Relaxed structures: amorphous La0.5Sr0.5O0.76N0.33 on 4H-SiC

The learned potential PET-MAD made the insulator by melting and quenching. DFT then relaxed each cell, the stacks only partly.

A periodic stack with two interfaces, and hydrogen caps where the channel is cut (C120H24La22N18O40Si120Sr22), relaxed in r2SCAN:
366
Lattice="9.2284 5.328 0 -9.2284 5.328 0 0 0 51.8159" pbc="T T T"
Si 4.592 2.701 0.003
Si -2.908 5.43 0.117
Si -0.245 5.452 0.082
Si -1.546 7.769 0.088
Si 1.513 2.683 0.353
C -3.018 1.768 0.509
C -4.563 4.511 0.529
C 1.458 4.5 0.498
C 3.106 7.157 0.509
C -1.538 9.687 0.508
C 3.063 1.8 0.64
C -7.682 4.437 0.601
C 4.592 4.482 0.564
C 0.012 1.729 0.656
C -3.15 7.151 0.742
C -1.55 4.383 0.773
C 0.035 7.122 0.775
Si -3.072 1.774 2.443
Si 3.095 7.119 2.441
Si -4.601 4.449 2.467
Si 1.52 4.461 2.522
Si 4.617 4.458 2.471
Si -6.15 7.1 2.548
Si -1.538 9.741 2.464
Si 1.54 9.761 2.488
Si -0.003 1.757 2.551
Si -1.546 4.426 2.589
Si -3.092 7.117 2.573
Si 0.009 7.11 2.588
C -1.538 0.888 3.142
C 1.538 0.888 3.142
C -6.152 3.552 3.142
C -3.076 3.552 3.142
C 0 3.552 3.142
C 3.076 3.552 3.142
C 6.152 3.552 3.142
C -4.614 6.216 3.142
C -1.538 6.216 3.142
C 1.538 6.216 3.142
C 4.614 6.216 3.142
C 0 8.88 3.142
Si -1.538 0.888 5.036
Si 1.538 0.888 5.036
Si -6.152 3.552 5.036
Si -3.076 3.552 5.036
Si 0 3.552 5.036
Si 3.076 3.552 5.036
Si 6.152 3.552 5.036
Si -4.614 6.216 5.036
Si -1.538 6.216 5.036
Si 1.538 6.216 5.036
Si 4.614 6.216 5.036
Si 0 8.88 5.036
C -3.076 1.776 5.666
C 0 1.776 5.666
C 3.076 1.776 5.666
C -7.69 4.44 5.666
C -4.614 4.44 5.666
C -1.538 4.44 5.666
C 1.538 4.44 5.666
C 4.614 4.44 5.666
C 7.69 4.44 5.666
C -3.076 7.104 5.666
C 0 7.104 5.666
C 3.076 7.104 5.666
Si -3.076 1.776 7.554
Si 0 1.776 7.554
Si 3.076 1.776 7.554
Si -7.69 4.44 7.554
Si -4.614 4.44 7.554
Si -1.538 4.44 7.554
Si 1.538 4.44 7.554
Si 4.614 4.44 7.554
Si 7.69 4.44 7.554
Si -3.076 7.104 7.554
Si 0 7.104 7.554
Si 3.076 7.104 7.554
C 0 0 8.178
C -4.614 2.664 8.178
C -1.538 2.664 8.178
C 1.538 2.664 8.178
C 4.614 2.664 8.178
C -6.152 5.328 8.178
C -3.076 5.328 8.178
C 0 5.328 8.178
C 3.076 5.328 8.178
C 6.152 5.328 8.178
C -1.538 7.992 8.178
C 1.538 7.992 8.178
Si 0 0 10.071
Si -4.614 2.664 10.071
Si -1.538 2.664 10.071
Si 1.538 2.664 10.071
Si 4.614 2.664 10.071
Si -6.152 5.328 10.071
Si -3.076 5.328 10.071
Si 0 5.328 10.071
Si 3.076 5.328 10.071
Si 6.152 5.328 10.071
Si -1.538 7.992 10.071
Si 1.538 7.992 10.071
C -3.076 1.776 10.702
C 0 1.776 10.702
C 3.076 1.776 10.702
C -7.69 4.44 10.702
C -4.614 4.44 10.702
C -1.538 4.44 10.702
C 1.538 4.44 10.702
C 4.614 4.44 10.702
C 7.69 4.44 10.702
C -3.076 7.104 10.702
C 0 7.104 10.702
C 3.076 7.104 10.702
H -3.076 1.776 11.772
H 0 1.776 11.772
H 3.076 1.776 11.772
H -7.69 4.44 11.772
H -4.614 4.44 11.772
H -1.538 4.44 11.772
H 1.538 4.44 11.772
H 4.614 4.44 11.772
H 7.69 4.44 11.772
H -3.076 7.104 11.772
H 0 7.104 11.772
H 3.076 7.104 11.772
H -3.076 1.776 15.632
H 0 1.776 15.632
H 3.076 1.776 15.632
H -7.69 4.44 15.632
H -4.614 4.44 15.632
H -1.538 4.44 15.632
H 1.538 4.44 15.632
H 4.614 4.44 15.632
H 7.69 4.44 15.632
H -3.076 7.104 15.632
H 0 7.104 15.632
H 3.076 7.104 15.632
C -3.076 1.776 16.702
C 0 1.776 16.702
C 3.076 1.776 16.702
C -7.69 4.44 16.702
C -4.614 4.44 16.702
C -1.538 4.44 16.702
C 1.538 4.44 16.702
C 4.614 4.44 16.702
C 7.69 4.44 16.702
C -3.076 7.104 16.702
C 0 7.104 16.702
C 3.076 7.104 16.702
Si 0 0 17.333
Si -4.614 2.664 17.333
Si -1.538 2.664 17.333
Si 1.538 2.664 17.333
Si 4.614 2.664 17.333
Si -6.152 5.328 17.333
Si -3.076 5.328 17.333
Si 0 5.328 17.333
Si 3.076 5.328 17.333
Si 6.152 5.328 17.333
Si -1.538 7.992 17.333
Si 1.538 7.992 17.333
C 0 0 19.227
C -4.614 2.664 19.227
C -1.538 2.664 19.227
C 1.538 2.664 19.227
C 4.614 2.664 19.227
C -6.152 5.328 19.227
C -3.076 5.328 19.227
C 0 5.328 19.227
C 3.076 5.328 19.227
C 6.152 5.328 19.227
C -1.538 7.992 19.227
C 1.538 7.992 19.227
Si -3.076 1.776 19.85
Si 0 1.776 19.85
Si 3.076 1.776 19.85
Si -7.69 4.44 19.85
Si -4.614 4.44 19.85
Si -1.538 4.44 19.85
Si 1.538 4.44 19.85
Si 4.614 4.44 19.85
Si 7.69 4.44 19.85
Si -3.076 7.104 19.85
Si 0 7.104 19.85
Si 3.076 7.104 19.85
C -3.076 1.776 21.738
C 0 1.776 21.738
C 3.076 1.776 21.738
C -7.69 4.44 21.738
C -4.614 4.44 21.738
C -1.538 4.44 21.738
C 1.538 4.44 21.738
C 4.614 4.44 21.738
C 7.69 4.44 21.738
C -3.076 7.104 21.738
C 0 7.104 21.738
C 3.076 7.104 21.738
Si -1.538 0.888 22.369
Si 1.538 0.888 22.369
Si -6.152 3.552 22.369
Si -3.076 3.552 22.369
Si 0 3.552 22.369
Si 3.076 3.552 22.369
Si 6.152 3.552 22.369
Si -4.614 6.216 22.369
Si -1.538 6.216 22.369
Si 1.538 6.216 22.369
Si 4.614 6.216 22.369
Si 0 8.88 22.369
C -1.538 0.888 24.262
C 1.538 0.888 24.262
C -6.152 3.552 24.262
C -3.076 3.552 24.262
C 0 3.552 24.262
C 3.076 3.552 24.262
C 6.152 3.552 24.262
C -4.614 6.216 24.262
C -1.538 6.216 24.262
C 1.538 6.216 24.262
C 4.614 6.216 24.262
C 0 8.88 24.262
Si 1.539 4.418 24.797
Si -0.01 7.113 24.794
Si 3.088 7.11 24.797
Si -0.006 1.762 24.949
Si -4.616 4.44 24.91
Si -1.52 4.452 24.927
Si 4.595 4.451 24.926
Si -6.144 7.096 24.903
Si -3.085 7.104 24.907
Si 1.541 9.742 24.936
Si -3.071 1.787 24.954
Si 7.677 4.437 24.951
C 1.541 4.351 26.61
C -0.032 7.127 26.599
C 3.106 7.117 26.6
C -4.622 4.435 26.796
C -6.135 7.082 26.782
C -3.105 7.103 26.791
C 0.002 1.728 26.886
C -3.078 1.826 26.884
C 7.637 4.409 26.902
C -1.474 4.497 26.883
C 4.54 4.481 26.884
C 1.545 9.676 26.904
Si 0.202 5.426 27.218
Si 2.886 5.43 27.243
Si 1.539 7.746 27.297
Si 1.573 2.644 27.364
Si -3.101 5.332 27.431
Si -1.524 7.886 27.4
Si 4.526 7.993 27.42
Si 4.603 2.676 27.474
Si -6.145 5.323 27.469
Si 6.078 5.387 27.54
Si -0.007 10.561 27.532
Si -1.5 2.722 27.611
N 1.534 6.164 28.484
O 1.727 2.872 28.974
O -1.283 7.505 28.977
O 4.078 7.915 28.994
O 4.646 2.732 29.116
O -3.156 5.331 29.067
O -6.141 5.412 29.103
O 5.945 5.48 29.17
O 0.026 10.389 29.173
N -1.398 2.954 29.299
La -0.97 5.246 30.11
La 2.919 4.347 30.338
Sr -1.963 9.283 30.332
La 0.284 1.741 30.542
Sr -3.389 2.294 30.499
La 2.283 8.991 30.562
La -4.521 6.267 30.694
O -4.934 4.045 31.534
N 1.045 3.931 31.61
O -2.347 5.704 31.841
O -7.389 5.832 31.923
O 4.267 3.48 32.043
O 7.845 5.669 31.989
O 0.874 8.028 32.245
Sr 5.864 5.311 33.383
Sr 0.254 5.632 33.415
La 0.209 9.962 33.401
La 2.491 2.464 33.466
La -3.677 4.44 33.631
N -3.384 2.267 34.225
O -5.017 6.477 34.604
O -1.748 9.471 34.713
O 1.57 4.088 34.815
O 0.992 0.89 34.914
Sr -0.871 2.584 35.042
N -1.784 5.09 35.121
Sr -2.857 7.383 35.193
Sr -6.403 5.933 36.45
Sr 5.045 7.405 36.523
Sr 2.171 4.685 37.012
Sr 7.516 4.752 37.053
La -2.083 4.789 37.362
N -1.821 2.347 37.496
O -4.768 4.33 37.531
O -2.531 7.516 37.67
N 4.89 5.11 37.807
O 2.596 2.484 37.984
O 0.111 5.012 38.378
La 4.729 3.098 38.834
Sr 0.261 2.586 38.951
O -0.33 9.6 39.023
Sr -0.763 7.164 39.328
Sr 6.266 6.526 39.498
La -4.954 4.553 39.773
O -2.997 5.446 40.547
O -4.461 2.594 40.914
N -0.913 1.617 41.085
La 0.149 10.152 41.115
O -6.73 5.323 41.183
N 4.682 3.435 41.324
O -0.674 7.923 41.721
La -2.096 3.313 42.157
La -3.025 7.178 42.204
Sr 4.296 5.703 42.305
Sr 2.708 2.102 42.491
Sr -5.455 3.998 42.929
Sr 0.509 6.581 43.362
N -4.403 6.159 43.78
N -1.007 4.628 43.893
N -3.604 2.537 44.049
O 2.534 5.198 44.014
O 2.056 8.318 44.144
O 1.583 1.658 44.725
La -2.896 4.519 45.265
La 0.612 3.609 45.483
Sr 7.066 6.353 45.558
La 3.266 6.775 45.592
La -7.8 4.682 45.71
Sr -5.313 7.278 45.812
N -1.446 3.223 46.76
O 5.148 6.166 47.099
N 1.611 7.425 47.117
N -6.056 5.244 47.172
N 8.781 5.18 47.164
O 2.252 3.717 47.439
O -3.435 7.984 47.58
La 4.416 4.323 48.466
Sr 1.309 1.407 48.599
La -1.054 9.033 48.576
La -2.486 2.071 48.657
Sr 0.905 5.59 48.671
La 2.886 8.686 48.723
Sr -4.04 6.003 48.916
N -4.29 2.983 49.914
O 6.23 5.203 50.02
O -0.021 0.02 50.122
O 2.908 5.335 50.084
O -6.253 5.468 50.148
O -4.63 7.92 50.215
O 1.13 7.882 50.197
O -1.012 2.938 50.252
N -1.557 6.221 50.721
Si -4.501 2.753 51.583
Si 6.173 5.297 51.665
Si 3.058 5.386 51.698
Si 0.01 10.607 51.737
Si -1.444 2.7 51.803
Si -6.167 5.348 51.76
Si 1.487 7.984 51.794

A periodic stack with two interfaces, and hydrogen caps where the channel is cut (C120H24La22N18O40Si120Sr22), relaxed in r2SCAN:
366
Lattice="9.2284 5.328 0 -9.2284 5.328 0 0 0 51.9213" pbc="T T T"
Si 4.795 2.777 0.112
Si -1.707 8.085 0.118
Si 6.155 5.084 0.171
Si -3.083 5.268 0.416
C 3.128 1.842 0.466
C 1.487 4.506 0.451
C 6.133 6.993 0.547
C -0.07 7.16 0.543
C 0.054 1.75 0.562
C -1.551 4.346 0.603
C -7.655 4.437 0.565
C -4.636 4.407 0.619
C 3.093 7.105 0.569
C 4.562 4.449 0.795
C -3.074 7.027 0.764
C -1.477 9.782 0.777
Si 3.082 1.8 2.448
Si 1.524 4.458 2.413
Si 0.017 1.77 2.464
Si -7.684 4.441 2.471
Si -4.628 4.426 2.537
Si -1.527 4.415 2.533
Si -0.007 7.119 2.472
Si 3.082 7.102 2.462
Si 6.143 7.069 2.477
Si 4.593 4.448 2.601
Si -3.077 7.095 2.623
Si -1.516 9.777 2.593
C -1.538 0.888 3.142
C 1.538 0.888 3.142
C -6.152 3.552 3.142
C -3.076 3.552 3.142
C 0 3.552 3.142
C 3.076 3.552 3.142
C 6.152 3.552 3.142
C -4.614 6.216 3.142
C -1.538 6.216 3.142
C 1.538 6.216 3.142
C 4.614 6.216 3.142
C 0 8.88 3.142
Si -1.538 0.888 5.036
Si 1.538 0.888 5.036
Si -6.152 3.552 5.036
Si -3.076 3.552 5.036
Si 0 3.552 5.036
Si 3.076 3.552 5.036
Si 6.152 3.552 5.036
Si -4.614 6.216 5.036
Si -1.538 6.216 5.036
Si 1.538 6.216 5.036
Si 4.614 6.216 5.036
Si 0 8.88 5.036
C -3.076 1.776 5.666
C 0 1.776 5.666
C 3.076 1.776 5.666
C -7.69 4.44 5.666
C -4.614 4.44 5.666
C -1.538 4.44 5.666
C 1.538 4.44 5.666
C 4.614 4.44 5.666
C 7.69 4.44 5.666
C -3.076 7.104 5.666
C 0 7.104 5.666
C 3.076 7.104 5.666
Si -3.076 1.776 7.554
Si 0 1.776 7.554
Si 3.076 1.776 7.554
Si -7.69 4.44 7.554
Si -4.614 4.44 7.554
Si -1.538 4.44 7.554
Si 1.538 4.44 7.554
Si 4.614 4.44 7.554
Si 7.69 4.44 7.554
Si -3.076 7.104 7.554
Si 0 7.104 7.554
Si 3.076 7.104 7.554
C 0 0 8.178
C -4.614 2.664 8.178
C -1.538 2.664 8.178
C 1.538 2.664 8.178
C 4.614 2.664 8.178
C -6.152 5.328 8.178
C -3.076 5.328 8.178
C 0 5.328 8.178
C 3.076 5.328 8.178
C 6.152 5.328 8.178
C -1.538 7.992 8.178
C 1.538 7.992 8.178
Si 0 0 10.071
Si -4.614 2.664 10.071
Si -1.538 2.664 10.071
Si 1.538 2.664 10.071
Si 4.614 2.664 10.071
Si -6.152 5.328 10.071
Si -3.076 5.328 10.071
Si 0 5.328 10.071
Si 3.076 5.328 10.071
Si 6.152 5.328 10.071
Si -1.538 7.992 10.071
Si 1.538 7.992 10.071
C -3.076 1.776 10.702
C 0 1.776 10.702
C 3.076 1.776 10.702
C -7.69 4.44 10.702
C -4.614 4.44 10.702
C -1.538 4.44 10.702
C 1.538 4.44 10.702
C 4.614 4.44 10.702
C 7.69 4.44 10.702
C -3.076 7.104 10.702
C 0 7.104 10.702
C 3.076 7.104 10.702
H -3.076 1.776 11.772
H 0 1.776 11.772
H 3.076 1.776 11.772
H -7.69 4.44 11.772
H -4.614 4.44 11.772
H -1.538 4.44 11.772
H 1.538 4.44 11.772
H 4.614 4.44 11.772
H 7.69 4.44 11.772
H -3.076 7.104 11.772
H 0 7.104 11.772
H 3.076 7.104 11.772
H -3.076 1.776 15.632
H 0 1.776 15.632
H 3.076 1.776 15.632
H -7.69 4.44 15.632
H -4.614 4.44 15.632
H -1.538 4.44 15.632
H 1.538 4.44 15.632
H 4.614 4.44 15.632
H 7.69 4.44 15.632
H -3.076 7.104 15.632
H 0 7.104 15.632
H 3.076 7.104 15.632
C -3.076 1.776 16.702
C 0 1.776 16.702
C 3.076 1.776 16.702
C -7.69 4.44 16.702
C -4.614 4.44 16.702
C -1.538 4.44 16.702
C 1.538 4.44 16.702
C 4.614 4.44 16.702
C 7.69 4.44 16.702
C -3.076 7.104 16.702
C 0 7.104 16.702
C 3.076 7.104 16.702
Si 0 0 17.333
Si -4.614 2.664 17.333
Si -1.538 2.664 17.333
Si 1.538 2.664 17.333
Si 4.614 2.664 17.333
Si -6.152 5.328 17.333
Si -3.076 5.328 17.333
Si 0 5.328 17.333
Si 3.076 5.328 17.333
Si 6.152 5.328 17.333
Si -1.538 7.992 17.333
Si 1.538 7.992 17.333
C 0 0 19.227
C -4.614 2.664 19.227
C -1.538 2.664 19.227
C 1.538 2.664 19.227
C 4.614 2.664 19.227
C -6.152 5.328 19.227
C -3.076 5.328 19.227
C 0 5.328 19.227
C 3.076 5.328 19.227
C 6.152 5.328 19.227
C -1.538 7.992 19.227
C 1.538 7.992 19.227
Si -3.076 1.776 19.85
Si 0 1.776 19.85
Si 3.076 1.776 19.85
Si -7.69 4.44 19.85
Si -4.614 4.44 19.85
Si -1.538 4.44 19.85
Si 1.538 4.44 19.85
Si 4.614 4.44 19.85
Si 7.69 4.44 19.85
Si -3.076 7.104 19.85
Si 0 7.104 19.85
Si 3.076 7.104 19.85
C -3.076 1.776 21.738
C 0 1.776 21.738
C 3.076 1.776 21.738
C -7.69 4.44 21.738
C -4.614 4.44 21.738
C -1.538 4.44 21.738
C 1.538 4.44 21.738
C 4.614 4.44 21.738
C 7.69 4.44 21.738
C -3.076 7.104 21.738
C 0 7.104 21.738
C 3.076 7.104 21.738
Si -1.538 0.888 22.368
Si 1.538 0.888 22.368
Si -6.152 3.552 22.368
Si -3.076 3.552 22.368
Si 0 3.552 22.368
Si 3.076 3.552 22.368
Si 6.152 3.552 22.368
Si -4.614 6.216 22.368
Si -1.538 6.216 22.368
Si 1.538 6.216 22.368
Si 4.614 6.216 22.368
Si 0 8.88 22.368
C -1.538 0.888 24.262
C 1.538 0.888 24.262
C -6.152 3.552 24.262
C -3.076 3.552 24.262
C 0 3.552 24.262
C 3.076 3.552 24.262
C 6.152 3.552 24.262
C -4.614 6.216 24.262
C -1.538 6.216 24.262
C 1.538 6.216 24.262
C 4.614 6.216 24.262
C 0 8.88 24.262
Si 3.064 1.775 24.804
Si -4.612 4.427 24.816
Si -3.057 7.109 24.826
Si -3.063 1.774 24.929
Si -0.005 1.774 24.914
Si 1.518 4.44 24.894
Si 4.617 4.413 24.877
Si -7.674 4.451 24.948
Si 7.69 4.451 24.931
Si 3.081 7.113 24.912
Si -1.562 4.454 24.952
Si 0.003 7.113 24.969
C 3.03 1.796 26.611
C -4.616 4.405 26.62
C -3.01 7.145 26.644
C 0 1.796 26.792
C 7.671 4.473 26.83
C 6.173 7.089 26.812
C 4.59 4.344 26.851
C 1.48 4.44 26.858
C -7.626 4.485 26.908
C -1.614 4.48 26.906
C 0.019 7.145 26.899
C 3.116 7.114 26.878
Si 3.053 5.306 27.086
Si -5.956 5.437 27.299
Si -3.268 5.445 27.316
Si -4.62 7.739 27.274
Si 1.563 2.612 27.4
Si -0.004 0.03 27.46
Si -4.508 2.745 27.477
Si -1.529 2.668 27.504
Si 6.093 5.327 27.498
Si -1.562 8.03 27.455
Si -0.085 5.373 27.627
Si 1.583 8.037 27.641
N -4.601 6.256 28.504
O 1.824 2.438 28.996
O -0.01 0.051 29.086
O -1.414 2.651 29.132
N -4.32 3.091 29.118
O 5.778 5.276 29.098
O -1.833 8.021 29.06
N -0.16 5.323 29.322
N 1.752 8.112 29.337
La -7.289 5.168 30.315
Sr -3.846 8.359 30.414
La -2.816 4.238 30.491
La 3.702 6.982 30.464
Sr 7.497 6.037 30.632
La -0.118 7.276 30.632
La 0.689 3.592 30.682
N -1.349 3.102 32.03
O -4.78 3.399 31.982
O 5.357 5.013 32.038
N 1.709 6.194 32.044
O -2.504 7.047 32.049
O 2.394 2.28 32.052
N 0.611 10.011 32.069
La 3.258 4.591 33.397
La 2.031 8.24 33.523
La 0.821 1.321 33.59
Sr -4.387 6.197 33.617
Sr -2.233 9.149 33.57
La -3.184 2.428 33.713
Sr -0.574 5.174 33.954
O 4.825 3.198 34.647
O 1.33 3.606 34.599
O 3.665 6.766 34.59
O -6.709 5.421 34.74
O 7.541 6.034 34.837
N -2.858 4.363 34.951
O 0.522 7.649 35.109
La 2.704 2.513 36.414
Sr -5.044 4.283 36.465
Sr 5.599 5.198 36.497
Sr 2.294 6.599 36.658
Sr 0.241 9.793 36.71
Sr -1.787 2.881 36.918
O 5.195 7.467 37.386
N 3.344 4.442 37.493
O 0.845 1.539 37.629
O -4.998 6.51 37.745
Sr -2.549 6.691 37.87
O 2.298 8.861 37.901
O -1.818 9.039 37.884
N -1.547 4.377 38.945
La 4.377 3.694 39.357
Sr -6.597 5.61 39.433
Sr 3.977 7.783 39.468
La 0.345 2.663 39.704
Sr -0.733 8.882 40.245
O -2.82 7.189 40.473
N 2.697 2.764 40.61
O 4.172 5.677 40.652
La -2.317 4.882 40.899
N -0.213 0.676 40.991
O -4.909 4.528 41.102
O 1.319 7.604 41.102
La 1.836 5.429 41.593
O -0.229 3.882 41.838
Sr -4.727 7.142 42.114
La 5.266 5.673 42.702
Sr 2.671 8.899 42.788
La -0.058 1.628 42.971
N 3.079 6.112 43.394
O 5.468 3.562 43.618
O -2.39 1.565 44.021
O -7.619 5.586 44.066
N 3.506 8.604 45.363
La 2.739 6.548 45.667
La -3.353 2.801 45.824
Sr -5.699 5.886 45.809
La 5.802 4.057 45.906
Sr 0.676 9.531 45.931
O 4.863 6.16 46.739
O 4.387 2.67 46.822
O -1.474 9.559 47.138
O 1.242 7.47 47.372
O -4.143 4.685 47.529
O -7.372 5.611 47.526
O -1.749 2.709 47.568
La -6.166 3.667 48.575
La 0.075 1.464 48.682
Sr 1.496 5.438 49.047
Sr -5.527 7.41 49.011
Sr -0.613 8.189 48.995
La -2.54 4.219 49.118
Sr 5.664 6.014 49.097
N 1.505 2.78 49.936
N -4.44 2.812 50.052
N -0.686 5.64 50.09
O -5.961 5.375 50.23
O 1.558 7.875 50.214
O -1.574 2.344 50.272
O 3.538 5.228 50.28
O -0.222 10.383 50.281
N -3.072 8.838 50.855
Si 1.53 2.734 51.641
Si -0.182 5.417 51.709
Si 4.636 7.968 51.727
Si -6.123 5.357 51.84
Si 1.551 7.972 51.84
Si -1.53 2.513 51.888
Si 3.136 5.329 51.869
Si 0.008 10.607 51.89
